Relaxed surfaces of PrTb3Ca4Al4Te16 (P-1)

Miller indices refer to the conventional cell with roughly a = 15.4 Å, b = 8.9 Å, c = 7.2 Å, alpha = 90.0°, beta = 90.0°, gamma = 90.0°. A slab's termination, or an adsorbate's site, needn't be the most stable one. Unless it was free, the lattice is the bulk crystal's, which may come from another functional.

A (101) slab (8 Al, 8 Ca, 2 Pr, 6 Tb and 32 Te atoms), relaxed in r2SCAN+rVV10:
56
Lattice="8.9401 0 0 0.0827 16.9802 0 0 0 28.306" pbc="T T F"
Te 8.857 15.385 8.04
Al 6.691 16.635 8.147
Te 4.517 15.401 8.197
Te 6.745 7.899 8.739
Te 2.277 8.167 8.708
Al 2.279 10.598 9.349
Ca 6.73 13.458 9.371
Te 6.614 1.847 9.499
Ca 6.745 4.982 9.506
Te 2.31 2.065 9.841
Te 0.129 11.506 10.332
Te 4.432 11.489 10.345
Pr 0.127 0.149 10.81
Tb 4.614 8.346 10.817
Tb 8.877 8.357 10.813
Tb 4.339 0.13 10.865
Te 8.864 5.412 11.646
Te 4.631 5.409 11.653
Te 6.736 15.186 11.919
Te 2.366 15.162 12.031
Ca 2.279 3.513 12.587
Ca 2.285 12.083 12.68
Te 2.273 8.902 12.907
Al 6.748 6.169 13.043
Te 6.746 8.815 12.992
Te 4.379 1.452 13.642
Te 0.188 1.472 13.708
Al 2.363 16.897 14.04
Al 6.736 14.062 14.266
Te 8.828 12.506 14.598
Te 4.637 12.526 14.664
Te 2.27 5.164 15.314
Al 2.268 7.809 15.263
Te 6.743 5.076 15.399
Ca 6.731 1.895 15.626
Ca 6.737 10.465 15.719
Te 6.732 15.796 16.275
Te 2.362 15.772 16.387
Te 0.152 8.566 16.66
Te 4.385 8.57 16.653
Tb 4.676 13.849 17.441
Tb 0.139 5.622 17.493
Tb 4.402 5.632 17.489
Pr 8.889 13.829 17.496
Te 4.583 2.489 17.961
Te 8.887 2.472 17.974
Te 6.705 11.914 18.465
Ca 2.271 8.997 18.8
Te 2.402 12.131 18.807
Ca 2.286 0.52 18.935
Al 6.737 3.38 18.957
Te 6.739 5.811 19.598
Te 2.27 6.079 19.567
Te 4.581 15.558 20.109
Al 2.408 14.324 20.159
Te 0.242 15.573 20.266

A (100) slab (4 Al, 4 Ca, 1 Pr, 3 Tb and 16 Te atoms), relaxed in r2SCAN+rVV10 with the first 12 atoms held:
28
Lattice="7.1579 0 0 -0.0086 8.9401 0 0 0 31.3003" pbc="T T F"
Te 5.29 6.633 12.938
Al 2.814 2.301 13.175
Te 5.416 2.299 13.196
Te 1.835 0.21 14.414
Te 1.754 4.388 14.353
Ca 3.515 6.736 15.539
Ca 7.101 2.28 15.865
Te 5.374 4.654 17.022
Te 5.375 8.828 17.022
Te 1.858 6.741 18.23
Al 6.404 6.742 18.228
Te 1.815 2.272 18.395
Ca 7.058 6.619 8.274
Te 5.256 8.782 9.205
Te 5.325 4.449 9.303
Te 1.809 6.646 10.536
Al 4.432 6.627 10.464
Te 1.907 2.305 10.699
Pr 0.011 0.062 11.823
Tb 0.015 4.413 11.832
Tb 3.605 4.573 19.526
Tb 3.603 8.913 19.523
Te 5.403 2.274 20.728
Te 5.422 6.744 20.677
Al 0.877 2.273 20.836
Te 1.746 0.104 22.037
Te 1.744 4.44 22.043
Ca 3.52 2.271 23.012

A (10-1) slab (8 Al, 8 Ca, 2 Pr, 6 Tb and 32 Te atoms), relaxed in r2SCAN+rVV10:
56
Lattice="8.9401 0 0 0.0689 17.0112 0 0 0 28.2448" pbc="T T F"
Te 0.093 10.019 8.145
Te 4.443 10.033 8.146
Al 2.27 8.793 8.229
Te 6.606 0.183 8.532
Te 2.302 0.676 8.622
Al 6.693 14.798 9.296
Ca 2.264 11.987 9.357
Ca 2.311 3.566 9.481
Te 2.27 6.681 9.696
Te 6.737 6.525 9.842
Te 8.844 13.899 10.287
Te 4.541 13.979 10.351
Tb 4.368 0.133 10.748
Pr 0.07 0.156 10.706
Tb 4.658 8.403 10.852
Tb 8.82 8.396 10.857
Te 4.419 3.067 11.609
Te 0.189 3.176 11.634
Te 2.267 10.262 11.9
Te 6.738 10.334 11.988
Ca 6.731 5.021 12.56
Ca 6.729 13.407 12.666
Te 6.707 16.586 12.891
Al 2.291 2.337 13.007
Te 2.338 16.702 12.962
Te 4.637 7.079 13.628
Te 8.829 7.076 13.641
Al 6.735 8.617 14.016
Al 2.267 11.422 14.229
Te 0.173 12.962 14.604
Te 4.365 12.959 14.617
Al 6.643 0.69 15.238
Te 6.664 3.336 15.282
Te 2.295 3.453 15.354
Ca 2.273 6.632 15.578
Ca 2.271 15.017 15.685
Te 2.264 9.705 16.256
Te 6.735 9.776 16.345
Te 8.813 16.863 16.61
Te 4.583 16.971 16.636
Tb 0.182 11.642 17.388
Tb 4.344 11.635 17.393
Tb 4.566 2.894 17.497
Pr 8.863 2.871 17.539
Te 4.461 6.06 17.894
Te 0.158 6.14 17.958
Te 2.265 13.513 18.402
Te 6.732 13.358 18.548
Ca 6.691 16.473 18.764
Al 2.309 5.241 18.949
Ca 6.738 8.052 18.888
Te 6.632 2.352 19.623
Te 2.327 2.845 19.713
Al 6.732 11.246 20.016
Te 4.559 10.006 20.098
Te 8.909 10.02 20.1

A (111) slab (8 Al, 8 Ca, 2 Pr, 6 Tb and 32 Te atoms), relaxed in r2SCAN+rVV10 with the first 17 atoms held:
56
Lattice="11.4579 0 0 4.5131 16.3696 0 0 0 26.9949" pbc="T T F"
Te 7.396 10.363 11.343
Te 9.224 6.265 11.497
Al 4.513 1.93 12.195
Te 6.804 2.879 13.041
Te 13.087 15.103 13.039
Te 5.115 7.114 13.2
Te 3.49 10.984 13.196
Al 5.761 9.679 13.262
Pr 0 0 13.576
Tb 2.257 8.185 13.576
Al 10.21 6.69 13.889
Te 12.481 5.386 13.956
Te 10.857 9.256 13.952
Te 2.884 1.267 14.112
Te 9.167 13.491 14.11
Al 11.458 14.439 14.957
Te 6.747 10.104 15.655
Te 1.613 0.784 7.739
Pr 4.303 1.867 8.645
Te 7.173 3.08 8.716
Te 13.78 15.42 8.82
Al 4.613 16.368 9.663
Te 11.112 11.971 10.212
Te 13.025 7.945 10.642
Tb 8.044 1.005 10.749
Te 9.636 16.18 10.749
Te 3.452 3.89 10.789
Ca 11.997 5.061 10.938
Ca 13.945 13.074 10.872
Ca 6.392 5.061 10.963
Tb 10.311 9.267 11.034
Ca 8.454 13.214 11.094
Te 10.889 2.074 11.321
Te 5.49 14.431 11.292
Te 8.496 5.811 15.654
Te 5.388 14.284 16.038
Te 10.437 1.836 16.061
Ca 7.373 2.776 16.106
Tb 5.776 7.295 16.149
Ca 9.785 11.097 16.092
Ca 3.756 11.553 16.123
Tb 8.24 15.637 16.079
Ca 1.721 3.384 16.332
Te 12.393 12.574 16.549
Te 4.684 4.404 16.68
Te 2.967 8.545 16.7
Te 10.986 16.298 16.783
Al 0.445 0.131 17.233
Al 12.364 7.609 17.87
Te 2.483 0.964 18.41
Tb 9.269 6.13 18.504
Te 10.343 8.997 18.461
Al 6.071 4.913 18.746
Te 12.178 5.236 18.717
Te 6.491 7.369 19.21
Te 8.005 3.407 19.263
